Relaxed crystal structures

In2Te3S2 (Cmc21), relaxed in r2SCAN+rVV10:
{"group": "Cmc2_1", "cell": {"a": 4.088, "b": 15.663, "c": 13.612}, "sites": [["In", "4a", 0, 0.0203, 0], ["In", "4a", 0, 0.374, 0.3305], ["Te", "4a", 0, 0.1427, 0.5696], ["Te", "4a", 0, 0.2127, 0.2543], ["Te", "4a", 0, 0.3229, 0.9108], ["S", "4a", 0, 0.0316, 0.8111], ["S", "4a", 0, 0.3857, 0.5198]]}

In2Te3Se2 (C2/m), relaxed in r2SCAN+rVV10:
{"group": "C2/m", "cell": {"a": 16.007, "b": 4.159, "c": 8.489, "beta": 125.2}, "sites": [["Te", "2a", 0, 0, 0], ["Te", "4i", 0.1291, 0.5, 0.3059], ["In", "4i", 0.2463, 0.5, 0.1663], ["Se", "4i", 0.3628, 0, 0.2215]]}

In2Te3 (Pmmn), relaxed in r2SCAN+rVV10:
{"group": "Pmmn", "origin": 2, "cell": {"a": 14.252, "b": 4.398, "c": 5.771}, "sites": [["In", "4f", 0.1045, 0.25, 0.037], ["Te", "2a", 0.25, 0.25, 0.3422], ["Te", "4f", 0.9256, 0.25, 0.2709]]}

InTe (C2/m), relaxed in r2SCAN+rVV10:
{"group": "C2/m", "cell": {"a": 11.696, "b": 4.308, "c": 6.772, "beta": 120.65}, "sites": [["In", "4i", 0.3674, 0, 0.9448], ["Te", "4i", 0.3065, 0, 0.31]]}

InTe (C2/m), relaxed in r2SCAN+rVV10:
{"group": "C2/m", "cell": {"a": 12.182, "b": 4.417, "c": 5.07, "beta": 109.17}, "sites": [["In", "4i", 0.1097, 0, 0.9605], ["Te", "4i", 0.3431, 0, 0.3542]]}

InTe (C2/m), relaxed in r2SCAN+rVV10:
{"group": "C2/m", "cell": {"a": 11.913, "b": 4.349, "c": 10.915, "beta": 99.84}, "sites": [["In", "4i", 0.989, 0, 0.2105], ["In", "4i", 0.2282, 0, 0.2609], ["Te", "4i", 0.8462, 0, 0.3995], ["Te", "4i", 0.3725, 0, 0.0722]]}

In3Te2Se (C2/m), relaxed in r2SCAN:
{"group": "C2/m", "cell": {"a": 18.584, "b": 4.296, "c": 11.368, "beta": 117.29}, "sites": [["In", "4i", 0.2185, 0, 0.1025], ["In", "4i", 0.1121, 0, 0.2181], ["In", "4i", 0.0526, 0.5, 0.4438], ["Se", "4i", 0.1826, 0, 0.845], ["Te", "4i", 0.1649, 0, 0.5012], ["Te", "4i", 0.9982, 0.5, 0.1622]]}

InTe (Cmc21), relaxed in r2SCAN:
{"group": "Cmc2_1", "cell": {"a": 4.361, "b": 11.699, "c": 11.886}, "sites": [["In", "4a", 0, 0.2562, 0.9746], ["In", "4a", 0, 0.0221, 0.0263], ["Te", "4a", 0, 0.4257, 0.1521], ["Te", "4a", 0, 0.8516, 0.8487]]}

InTe (C2/m), relaxed in r2SCAN:
{"group": "C2/m", "cell": {"a": 11.628, "b": 4.354, "c": 7.028, "beta": 118.91}, "sites": [["In", "4i", 0.3674, 0, 0.9475], ["Te", "4i", 0.3, 0, 0.2953]]}

InTe (C2/m), relaxed in r2SCAN+rVV10:
{"group": "C2/m", "cell": {"a": 11.861, "b": 4.334, "c": 21.887, "beta": 89.82}, "sites": [["In", "4i", 0.0431, 0, 0.1046], ["In", "4i", 0.8113, 0, 0.1302], ["In", "4i", 0.5343, 0, 0.3562], ["In", "4i", 0.7657, 0, 0.3821], ["Te", "4i", 0.2136, 0, 0.1987], ["Te", "4i", 0.6387, 0, 0.0366], ["Te", "4i", 0.3622, 0, 0.4502], ["Te", "4i", 0.9383, 0, 0.2885]]}
